Relaxed point defects in La2WO6 (Pmn21)

Each is one defect in a periodic cell, named by the atoms that it adds and removes. Nearby atoms may have rearranged, and its site needn't be the most stable one. Unless it was free, the lattice is the bulk crystal's, which may come from another functional.

Ti in place of one La atom (La23O72TiW12, charge +1), loosely relaxed in r2SCAN:
108
Lattice="0 8.8902 -5.5289 0 8.8902 5.5289 16.5782 0 0" pbc="T T T"
O 8.29 8.841 -5.305
O 1.429 8.043 -4.914
O 15.149 8.047 -4.917
Ti 0.004 9.201 -4.783
O 3.842 7.163 -4.273
O 12.738 7.165 -4.272
O 6.881 7.004 -4.147
O 9.7 7.006 -4.147
O 4.212 10.133 -4.057
O 12.366 10.133 -4.055
O 1.271 10.799 -3.985
O 15.305 10.803 -3.983
La 0.004 6.144 -3.208
O -0.001 8.886 -2.897
La 8.289 8.569 -2.787
La 2.677 8.923 -2.773
La 13.904 8.923 -2.772
W 5.482 11.294 -2.837
W 11.096 11.294 -2.836
La 5.276 5.862 -2.613
La 11.305 5.863 -2.614
W -0.001 11.204 -2.592
O 0.001 12.948 -2.465
O 0.002 3.875 -2.295
O 6.443 3.722 -1.969
O 10.135 3.724 -1.972
O 6.431 12.609 -1.955
O 10.148 12.609 -1.954
O 6.693 10.019 -1.84
O 9.885 10.02 -1.839
O 1.686 6.803 -1.643
O 14.894 6.799 -1.645
O 4.248 10.678 -1.498
O 12.33 10.679 -1.497
O 6.966 7.004 -1.285
O 9.615 7.006 -1.285
O 4.073 7.644 -1.337
O 12.507 7.645 -1.336
O 1.348 10.709 -1.346
O 15.231 10.71 -1.344
O 3.815 5.056 -0.828
O 12.763 5.057 -0.827
O 3.821 13.969 -0.77
O 12.76 13.972 -0.768
La 8.289 2.594 -0.47
La 8.289 11.47 -0.483
W 2.786 15.365 -0.186
W 13.796 15.369 -0.185
W 2.793 6.479 -0.135
W 13.787 6.48 -0.136
La 5.627 8.83 0.008
La 10.954 8.832 0.008
La 5.637 17.742 0.011
La 10.943 17.744 0.011
W 8.291 6.689 0.073
W 8.29 15.593 0.071
La 2.981 3.019 0.182
La 13.596 3.02 0.183
O 8.291 4.919 0.194
O 8.29 8.824 0.185
La 0.001 9.391 0.248
O 8.291 13.821 0.162
La 3.002 11.896 0.262
La 13.577 11.898 0.261
O 1.804 5.189 0.748
O 14.775 5.189 0.747
O 1.634 7.81 0.799
O 14.945 7.81 0.797
O 1.772 14.172 0.788
O 14.81 14.175 0.79
O 6.62 2.049 1.242
O 9.958 2.049 1.243
O 4.02 7.05 1.211
O 12.56 7.05 1.212
O 6.642 10.906 1.247
O 9.936 10.906 1.247
O 6.901 7.009 1.393
O 9.679 7.01 1.393
O 4.221 10.117 1.487
O 12.358 10.119 1.487
O 1.363 10.875 1.674
O 15.217 10.878 1.672
O 4.445 3.804 1.975
O 12.134 3.804 1.976
O 4.475 12.694 1.952
O 12.104 12.695 1.951
La 0.001 6.351 2.169
La 8.29 8.594 2.717
O 16.577 8.914 2.697
W 5.503 11.283 2.691
W 11.075 11.285 2.69
La 2.615 8.926 2.827
La 13.963 8.926 2.825
La 5.315 5.861 2.898
La 11.265 5.86 2.9
W -0.001 10.975 3.137
O 6.702 10.027 3.704
O 9.875 10.029 3.705
O 1.712 6.733 3.857
O 14.868 6.733 3.856
O 4.264 10.69 4.028
O 12.312 10.692 4.027
O 6.973 7.038 4.239
O 9.608 7.04 4.239
O 4.082 7.637 4.219
O 12.5 7.639 4.22
O 1.339 10.516 4.371
O 15.234 10.521 4.367

Ti in place of one La atom (La23O72TiW12, charge -1, atomic moments summing to 1.9 μB), loosely relaxed in r2SCAN:
108
Lattice="0 8.8902 -5.5289 0 8.8902 5.5289 16.5782 0 0" pbc="T T T"
O 8.29 8.834 -5.302
O 1.411 7.99 -4.878
O 15.168 7.99 -4.878
O 3.861 7.18 -4.258
O 12.719 7.179 -4.258
O 6.88 7.002 -4.145
O 9.7 7.002 -4.145
O 4.191 10.14 -4.053
O 12.387 10.139 -4.052
O 1.256 10.68 -4.029
O 15.322 10.679 -4.03
La 0 6.328 -3.337
La 8.29 8.54 -2.764
La 2.586 8.903 -2.792
La 13.991 8.903 -2.792
W 5.467 11.293 -2.841
W 11.111 11.293 -2.841
La 5.256 5.865 -2.626
La 11.323 5.866 -2.625
W 0 11.125 -2.591
O -0.001 12.892 -2.614
O 0 8.928 -2.446
O 16.576 3.862 -2.26
O 6.468 3.714 -1.987
O 10.111 3.714 -1.988
O 6.418 12.613 -1.963
O 10.16 12.613 -1.964
O 6.707 10.017 -1.858
O 9.871 10.018 -1.858
O 1.756 6.693 -1.708
O 14.823 6.693 -1.708
O 4.281 10.671 -1.49
O 12.297 10.672 -1.489
O 6.967 6.985 -1.279
O 9.613 6.985 -1.28
O 4.082 7.638 -1.338
O 12.498 7.638 -1.338
O 1.422 10.84 -1.306
O 15.156 10.839 -1.306
O 3.865 5.027 -0.801
O 12.714 5.026 -0.801
O 3.784 14.036 -0.753
O 12.794 14.036 -0.753
La 8.289 2.574 -0.472
La 8.289 11.458 -0.498
W 2.804 6.456 -0.17
W 13.775 6.456 -0.17
W 2.684 15.467 -0.144
W 13.896 15.467 -0.144
La 5.619 8.829 0.001
La 10.961 8.829 -0.002
La 5.602 17.735 0.022
La 10.978 17.735 0.023
W 8.29 6.673 0.093
La 0 9.407 0.145
W 8.29 15.6 0.057
La 2.944 2.988 0.186
La 13.635 2.987 0.189
O 8.292 4.901 0.2
O 8.29 8.816 0.176
La 2.99 11.972 0.206
La 13.588 11.973 0.204
O 8.291 13.825 0.154
Ti 0 0.598 0.314
O 1.813 5.172 0.726
O 14.766 5.171 0.726
O 1.645 7.808 0.701
O 14.934 7.807 0.701
O 1.741 14.161 0.794
O 14.839 14.16 0.793
O 6.602 2.056 1.225
O 9.976 2.056 1.225
O 4.014 7.052 1.216
O 12.566 7.051 1.217
O 6.665 10.904 1.243
O 9.914 10.904 1.243
O 6.903 6.999 1.4
O 9.678 7 1.4
O 4.249 10.117 1.485
O 12.329 10.117 1.485
O 1.402 10.903 1.685
O 15.175 10.903 1.684
O 4.493 12.698 1.945
O 12.086 12.698 1.944
O 4.415 3.799 1.981
O 12.164 3.799 1.981
La 0 6.341 2.131
O 0 8.889 2.584
La 8.289 8.591 2.711
W 5.502 11.283 2.679
W 11.077 11.284 2.679
La 2.601 8.915 2.768
La 13.978 8.913 2.769
La 5.227 5.868 2.949
La 11.352 5.867 2.949
W -0.001 10.995 3.039
O 6.691 10.011 3.703
O 9.888 10.011 3.704
O 14.882 6.75 3.811
O 1.698 6.75 3.811
O 4.254 10.726 4.023
O 12.325 10.726 4.022
O 6.965 7.04 4.237
O 9.615 7.04 4.237
O 4.055 7.695 4.216
O 12.524 7.695 4.216
O 1.268 10.359 4.417
O 15.309 10.358 4.418

Ti in place of one La atom (La23O72TiW12, atomic moments summing to 0.9 μB), loosely relaxed in r2SCAN:
108
Lattice="0 8.8902 -5.5289 0 8.8902 5.5289 16.5782 0 0" pbc="T T T"
O 8.289 8.707 -5.324
La 0 9.302 -5.225
O 1.614 7.758 -4.577
O 14.965 7.757 -4.577
O 6.633 10.806 -4.297
O 9.946 10.807 -4.298
O 6.895 6.896 -4.106
O 9.686 6.897 -4.106
O 4.208 10.029 -4.024
O 12.371 10.03 -4.024
O 1.326 11.004 -4.008
O 15.252 11.004 -4.008
La 0 6.243 -3.317
La 8.29 8.472 -2.78
W 5.515 11.209 -2.848
W 11.064 11.21 -2.848
O 0 13.238 -2.744
La 5.264 5.794 -2.579
La 11.316 5.796 -2.578
La 2.592 8.996 -2.587
La 13.987 8.997 -2.587
O 0 9.149 -2.586
W 0 11.461 -2.644
O -0.001 3.974 -2.272
O 6.445 12.537 -1.979
O 10.134 12.538 -1.98
O 6.405 3.638 -1.854
O 10.173 3.639 -1.856
O 6.707 9.945 -1.836
O 9.872 9.946 -1.835
O 1.579 6.815 -1.624
O 15 6.813 -1.625
O 4.289 10.642 -1.488
O 12.29 10.643 -1.489
O 4.156 7.531 -1.421
O 12.424 7.531 -1.421
O 1.332 11.101 -1.364
O 15.245 11.101 -1.365
O 6.974 6.946 -1.26
O 9.606 6.947 -1.261
O 3.716 13.898 -0.871
O 12.862 13.898 -0.87
O 3.48 5.1 -0.589
O 13.098 5.1 -0.589
La 8.29 2.487 -0.469
La 8.29 11.391 -0.477
W 2.701 6.719 -0.125
W 13.878 6.718 -0.125
La 0 9.307 -0.068
W 2.727 15.331 -0.114
W 13.852 15.33 -0.114
La 5.609 8.76 0.018
La 10.97 8.76 0.017
La 5.585 17.599 0.022
La 10.995 17.599 0.022
La 3.098 2.875 0.147
La 13.479 2.875 0.144
W 8.29 6.606 0.097
O 2.296 8.675 0.052
O 14.283 8.675 0.051
W 8.29 15.488 0.098
O 8.292 4.834 0.188
O 8.29 8.766 0.246
La 3.04 11.873 0.229
La 13.538 11.874 0.228
O 8.291 13.716 0.199
O 1.802 14.013 0.808
O 14.777 14.012 0.808
O 1.47 6.297 1.146
O 15.11 6.295 1.146
O 4.026 15.844 1.179
O 12.554 15.844 1.179
O 4.034 7.148 1.277
O 12.545 7.148 1.276
O 6.653 10.941 1.27
O 9.926 10.942 1.269
O 6.898 6.91 1.411
O 9.684 6.911 1.411
O 4.294 10.09 1.542
O 12.284 10.09 1.541
O 1.29 10.833 1.603
O 15.288 10.833 1.603
O 4.489 3.718 1.914
O 12.091 3.718 1.913
O 4.429 12.623 2.08
O 12.15 12.623 2.08
O 0 8.387 2.303
Ti 0 6.531 2.637
La 2.634 8.786 2.619
La 13.945 8.786 2.618
W 5.516 11.2 2.724
W 11.063 11.201 2.724
La 8.29 8.441 2.763
La 5.236 5.793 2.91
La 11.345 5.793 2.909
W -0.001 11.143 2.939
O 6.705 9.92 3.696
O 9.874 9.92 3.696
O 1.49 6.787 4.008
O 15.09 6.787 4.008
O 1.32 10.458 4.148
O 15.257 10.457 4.147
O 4.275 10.55 4.076
O 12.303 10.55 4.075
O 3.964 7.577 4.19
O 12.616 7.577 4.19
O 6.951 6.904 4.271
O 9.63 6.904 4.271

Ti in place of one La atom (La23O72TiW12, charge +2, atomic moments summing to 0.8 μB), loosely relaxed in r2SCAN:
108
Lattice="0 8.8902 -5.5289 0 8.8902 5.5289 16.5782 0 0" pbc="T T T"
La 5.658 8.856 -5.505
La 10.921 8.857 -5.505
O 8.288 8.853 -5.301
O 1.422 8.061 -4.924
O 15.165 8.061 -4.925
Ti 0.004 9.227 -4.798
O 3.828 7.16 -4.262
O 12.755 7.161 -4.262
O 6.879 7.01 -4.142
O 9.699 7.01 -4.142
O 4.214 10.142 -4.066
O 12.365 10.143 -4.065
O 1.272 10.812 -3.991
O 15.312 10.81 -3.992
La 0.003 6.227 -3.23
O 0.004 8.892 -2.902
La 8.288 8.549 -2.765
La 2.697 8.932 -2.788
La 13.886 8.931 -2.791
W 5.484 11.305 -2.84
W 11.094 11.305 -2.839
La 5.279 5.864 -2.622
La 11.302 5.865 -2.623
W 0.002 11.199 -2.6
O 0 12.936 -2.418
O 0.001 3.924 -2.281
O 6.434 3.73 -1.97
O 10.144 3.731 -1.97
O 6.68 10.02 -1.852
O 9.896 10.02 -1.853
O 6.428 12.613 -1.944
O 10.149 12.614 -1.946
O 1.641 6.869 -1.588
O 14.943 6.869 -1.588
O 4.234 10.691 -1.503
O 12.344 10.693 -1.503
O 6.962 6.989 -1.276
O 9.617 6.989 -1.277
O 4.057 7.645 -1.324
O 12.526 7.646 -1.323
O 1.347 10.701 -1.348
O 15.235 10.698 -1.349
O 3.786 5.075 -0.836
O 12.796 5.076 -0.836
O 3.818 13.957 -0.766
O 12.764 13.957 -0.765
La 8.288 2.603 -0.457
La 8.288 11.475 -0.493
W 2.793 15.355 -0.184
W 13.79 15.355 -0.184
W 2.786 6.488 -0.125
W 13.796 6.489 -0.125
La 5.63 8.835 -0.001
La 10.948 8.837 -0.003
W 8.29 6.691 0.084
La 0.004 9.302 0.115
W 8.289 15.597 0.066
La 3 3.019 0.184
La 13.581 3.019 0.185
O 8.29 4.923 0.233
O 8.288 8.828 0.156
O 8.29 13.826 0.162
La 3.007 11.892 0.258
La 13.573 11.892 0.26
O 1.807 5.181 0.751
O 14.776 5.182 0.751
O 1.771 14.169 0.799
O 14.813 14.17 0.8
O 1.577 7.798 0.874
O 15.007 7.799 0.873
O 6.611 2.073 1.238
O 9.967 2.074 1.237
O 3.988 7.073 1.23
O 12.594 7.074 1.23
O 6.649 10.893 1.258
O 9.928 10.895 1.258
O 6.897 7.031 1.398
O 9.682 7.033 1.398
O 4.215 10.126 1.471
O 12.363 10.125 1.472
O 1.312 10.761 1.682
O 15.27 10.759 1.68
O 4.472 12.694 1.945
O 12.108 12.694 1.946
O 4.448 3.818 1.97
O 12.131 3.818 1.97
La 0.002 6.256 2.167
La 8.288 8.624 2.706
W 5.506 11.288 2.69
W 11.071 11.289 2.69
La 2.685 8.906 2.826
La 13.896 8.905 2.826
La 5.334 5.86 2.904
La 11.245 5.861 2.905
O 0.001 8.808 2.851
W 0.001 11.05 3.122
O 6.695 10.038 3.716
O 9.88 10.039 3.716
O 1.715 6.732 3.864
O 14.867 6.731 3.863
O 4.252 10.689 4.014
O 12.325 10.689 4.015
O 6.974 7.046 4.243
O 9.604 7.048 4.243
O 4.098 7.622 4.233
O 12.483 7.622 4.234
O 1.315 10.499 4.347
O 15.263 10.502 4.344

Ti in place of one La atom (La23O72TiW12, charge +1), loosely relaxed in HSE06:
108
Lattice="0 8.8902 -5.5289 0 8.8902 5.5289 16.5782 0 0" pbc="T T T"
O 8.285 8.75 -5.338
O 12.485 7.073 -4.276
O 14.931 7.761 -4.316
O 6.632 10.798 -4.296
O 9.921 10.859 -4.242
O 9.625 6.899 -4.094
O 6.847 6.986 -4.127
O 4.2 10.041 -4.102
O 1.321 10.759 -4.073
O 12.33 10.047 -3.967
O 15.24 10.831 -4.013
La 16.498 6.233 -3.304
W 5.493 11.226 -2.877
O 0.151 13.021 -2.905
La 8.282 8.542 -2.794
La 2.555 8.998 -2.814
W 11.07 11.234 -2.811
W 0.019 11.22 -2.7
La 5.375 5.767 -2.581
O 0.024 9.105 -2.551
La 11.328 5.831 -2.518
La 13.974 8.989 -2.515
O 6.41 12.552 -2.002
O 6.408 3.643 -1.949
O 10.154 12.556 -1.919
O 10.202 3.692 -1.833
O 6.707 9.991 -1.821
O 9.875 9.966 -1.793
O 1.63 6.958 -1.556
O 4.248 10.622 -1.571
O 15.072 6.842 -1.526
O 12.286 10.658 -1.439
O 1.394 10.895 -1.401
O 15.284 11.057 -1.384
O 6.972 7.009 -1.263
O 9.609 7.012 -1.263
O 12.499 7.483 -1.272
O 4.039 7.621 -1.327
O 3.668 5.058 -0.883
O 3.784 13.923 -0.89
O 12.93 14.014 -0.872
La 8.303 2.544 -0.481
O 13.265 5.098 -0.464
La 8.299 11.428 -0.467
W 2.839 6.548 -0.217
W 2.802 15.321 -0.124
La 16.387 0.305 -0.003
W 14.025 6.698 0.011
La 5.675 8.817 0.022
La 11.012 8.816 0.021
La 16.562 9.276 0.039
W 13.782 15.477 -0.023
La 5.635 17.692 -0.047
La 10.94 17.668 0.036
La 2.97 2.929 0.134
W 8.318 6.672 0.1
W 8.269 15.522 0.108
La 13.481 2.857 0.201
O 8.279 4.905 0.152
O 14.357 8.66 0.162
La 3.012 11.894 0.168
La 13.561 11.974 0.221
O 8.192 13.76 0.197
O 8.292 8.791 0.269
O 1.589 16.679 0.549
O 1.747 14.049 0.656
O 14.738 14.119 0.835
O 1.891 5.125 0.859
O 1.451 7.516 0.95
O 15.443 6.285 1.155
O 3.967 7.118 1.179
O 6.591 10.879 1.217
O 3.922 15.763 1.242
O 9.911 10.986 1.293
O 6.897 6.952 1.404
O 9.709 6.951 1.4
O 12.755 7.082 1.403
O 4.195 10.069 1.477
O 1.349 10.805 1.482
O 15.277 10.967 1.501
O 12.269 10.136 1.563
O 4.518 3.73 1.867
O 12.088 3.734 1.972
Ti 0.713 5.967 2.015
O 4.48 12.65 1.961
O 12.123 12.679 2.064
La 2.514 8.896 2.744
La 13.966 8.889 2.702
O 16.499 9.035 2.72
W 5.466 11.218 2.664
W 11.065 11.25 2.721
La 8.298 8.472 2.789
La 5.28 5.785 2.887
W 16.575 11.116 2.857
La 11.361 5.817 2.978
O 0.142 12.88 3.042
O 1.56 6.472 3.506
O 6.694 9.963 3.664
O 9.849 9.995 3.708
O 4.259 10.606 4.006
O 12.278 10.596 4.094
O 3.893 7.602 4.21
O 12.488 7.624 4.239
O 1.355 10.632 4.159
O 15.197 10.802 4.166
O 9.583 6.923 4.281
O 6.915 6.96 4.264
O 14.983 7.316 4.331

Ti in place of one La atom (La23O72TiW12, atomic moments summing to 0.9 μB), loosely relaxed in HSE06:
108
Lattice="0 8.8902 -5.5289 0 8.8902 5.5289 16.5782 0 0" pbc="T T T"
O 8.299 8.725 -5.304
La 16.567 9.301 -5.226
O 1.603 7.755 -4.557
O 14.96 7.754 -4.555
O 6.622 10.836 -4.295
O 9.969 10.836 -4.295
O 6.911 6.904 -4.101
O 9.686 6.904 -4.101
O 4.212 10.039 -4.007
O 12.371 10.042 -4.009
O 1.313 10.979 -4.01
O 15.247 10.98 -4.008
La 16.57 6.25 -3.308
La 8.3 8.461 -2.756
W 5.515 11.213 -2.839
W 11.07 11.216 -2.838
O 16.569 13.2 -2.725
La 5.265 5.802 -2.572
La 11.321 5.799 -2.573
La 2.587 8.986 -2.572
La 13.98 8.983 -2.573
O 16.569 9.144 -2.573
W 16.571 11.43 -2.647
O 16.567 3.961 -2.296
O 6.441 12.538 -1.975
O 10.147 12.54 -1.974
O 6.415 3.646 -1.881
O 10.175 3.648 -1.88
O 6.712 9.949 -1.841
O 9.882 9.951 -1.839
O 1.617 6.773 -1.643
O 14.948 6.772 -1.644
O 4.291 10.649 -1.479
O 12.292 10.652 -1.479
O 4.163 7.545 -1.419
O 12.413 7.543 -1.421
O 1.325 11.084 -1.371
O 15.235 11.084 -1.372
O 6.985 6.951 -1.245
O 9.613 6.951 -1.244
O 3.706 13.919 -0.861
O 12.865 13.918 -0.862
O 3.536 5.094 -0.604
O 13.035 5.093 -0.604
La 8.297 2.493 -0.469
La 8.297 11.389 -0.474
W 2.71 6.689 -0.129
W 13.862 6.687 -0.129
La 16.569 9.333 -0.053
W 2.73 15.348 -0.11
W 13.843 15.345 -0.111
La 5.615 8.76 0.019
La 10.975 8.764 0.019
La 5.595 17.617 0.017
La 10.996 17.62 0.017
W 8.297 6.613 0.114
O 2.26 8.622 0.061
O 14.304 8.62 0.061
W 8.298 15.502 0.111
La 3.113 2.878 0.182
La 13.462 2.884 0.18
O 8.3 4.848 0.185
La 3.036 11.887 0.228
La 13.535 11.889 0.226
O 8.3 13.736 0.178
O 8.299 8.766 0.252
O 1.8 14.034 0.795
O 14.768 14.032 0.794
O 1.5 6.178 1.103
O 15.068 6.177 1.105
O 4.027 15.866 1.166
O 12.548 15.863 1.166
O 4.034 7.139 1.265
O 12.542 7.138 1.267
O 6.651 10.939 1.265
O 9.939 10.939 1.267
O 6.911 6.917 1.42
O 9.686 6.918 1.419
O 4.292 10.094 1.549
O 12.291 10.096 1.55
O 1.277 10.821 1.595
O 15.282 10.822 1.595
O 4.487 3.722 1.939
O 12.097 3.725 1.938
O 4.451 12.631 2.051
O 12.135 12.632 2.051
O 16.571 8.312 2.231
Ti 16.574 6.482 2.61
La 2.626 8.78 2.605
La 13.944 8.776 2.605
W 5.519 11.212 2.714
W 11.068 11.214 2.715
La 8.3 8.444 2.782
La 5.236 5.806 2.927
La 11.349 5.804 2.924
W 16.569 11.133 2.93
O 6.712 9.936 3.691
O 9.883 9.937 3.693
O 1.522 6.836 4.02
O 15.047 6.835 4.02
O 1.298 10.442 4.13
O 15.261 10.441 4.129
O 4.289 10.593 4.082
O 12.296 10.595 4.084
O 3.986 7.591 4.183
O 12.59 7.589 4.182
O 6.963 6.929 4.283
O 9.636 6.929 4.284

Ti in place of one La atom (La23O72TiW12, charge -1), loosely relaxed in HSE06:
108
Lattice="0 8.8902 -5.5289 0 8.8902 5.5289 16.5782 0 0" pbc="T T T"
O 8.287 8.699 -5.325
La 0.002 9.316 -5.222
O 1.609 7.774 -4.56
O 14.972 7.774 -4.561
O 6.626 10.801 -4.293
O 9.952 10.8 -4.293
O 6.895 6.899 -4.099
O 9.682 6.9 -4.099
O 4.213 10.027 -4.017
O 12.366 10.026 -4.017
O 1.328 11 -4.015
O 15.254 11 -4.014
La 0.001 6.252 -3.308
La 8.288 8.445 -2.758
W 5.516 11.2 -2.843
W 11.062 11.2 -2.842
O 0.002 13.22 -2.742
La 5.249 5.803 -2.598
La 11.33 5.804 -2.599
La 2.589 8.98 -2.581
La 13.991 8.978 -2.582
O 0.002 9.176 -2.577
W 0.001 11.453 -2.647
O 0.001 3.96 -2.306
O 6.437 12.524 -1.979
O 10.141 12.524 -1.979
O 6.401 3.634 -1.87
O 10.177 3.634 -1.871
O 6.708 9.938 -1.833
O 9.868 9.937 -1.832
O 1.564 6.832 -1.627
O 15.016 6.831 -1.628
O 4.293 10.639 -1.489
O 12.285 10.638 -1.489
O 4.154 7.528 -1.419
O 12.426 7.527 -1.418
O 1.335 11.106 -1.371
O 15.246 11.106 -1.371
O 9.606 6.945 -1.25
O 6.971 6.945 -1.25
O 3.696 13.902 -0.885
O 12.884 13.902 -0.885
O 3.447 5.093 -0.571
O 13.134 5.092 -0.571
La 8.288 2.469 -0.466
La 8.288 11.375 -0.466
W 2.687 6.717 -0.118
W 13.893 6.716 -0.118
La 0.002 9.327 -0.065
W 2.705 15.346 -0.12
W 13.875 15.346 -0.121
O 2.291 8.67 0.05
O 14.292 8.669 0.049
La 5.596 8.752 0.021
La 10.981 8.752 0.021
La 5.574 17.591 0.018
La 11.003 17.592 0.018
W 8.289 6.605 0.109
W 8.288 15.494 0.105
La 3.108 2.867 0.159
La 13.471 2.866 0.161
O 8.288 4.839 0.175
La 3.039 11.892 0.219
La 13.542 11.891 0.218
O 8.288 13.728 0.185
O 8.287 8.757 0.258
O 1.812 14.019 0.806
O 14.769 14.018 0.805
O 1.454 6.318 1.154
O 15.126 6.319 1.154
O 4.034 15.854 1.173
O 12.547 15.854 1.172
O 4.027 7.146 1.293
O 12.553 7.146 1.293
O 6.648 10.936 1.267
O 9.93 10.934 1.266
O 6.899 6.907 1.416
O 9.678 6.907 1.416
O 4.295 10.09 1.549
O 12.284 10.09 1.549
O 1.291 10.834 1.592
O 15.291 10.834 1.591
O 4.495 3.706 1.92
O 12.083 3.705 1.92
O 4.444 12.621 2.06
O 12.134 12.621 2.059
O 0.002 8.407 2.283
Ti 0.001 6.555 2.629
La 2.624 8.779 2.595
La 13.957 8.778 2.593
W 5.517 11.202 2.717
W 11.061 11.202 2.717
La 8.288 8.415 2.787
La 5.212 5.79 2.924
La 11.367 5.79 2.924
W 0.001 11.135 2.928
O 6.705 9.919 3.688
O 9.872 9.918 3.688
O 1.47 6.805 4.022
O 15.11 6.805 4.02
O 1.319 10.447 4.133
O 15.262 10.447 4.132
O 4.286 10.568 4.078
O 12.292 10.569 4.078
O 3.955 7.584 4.185
O 12.625 7.584 4.184
O 6.943 6.904 4.28
O 9.634 6.904 4.28
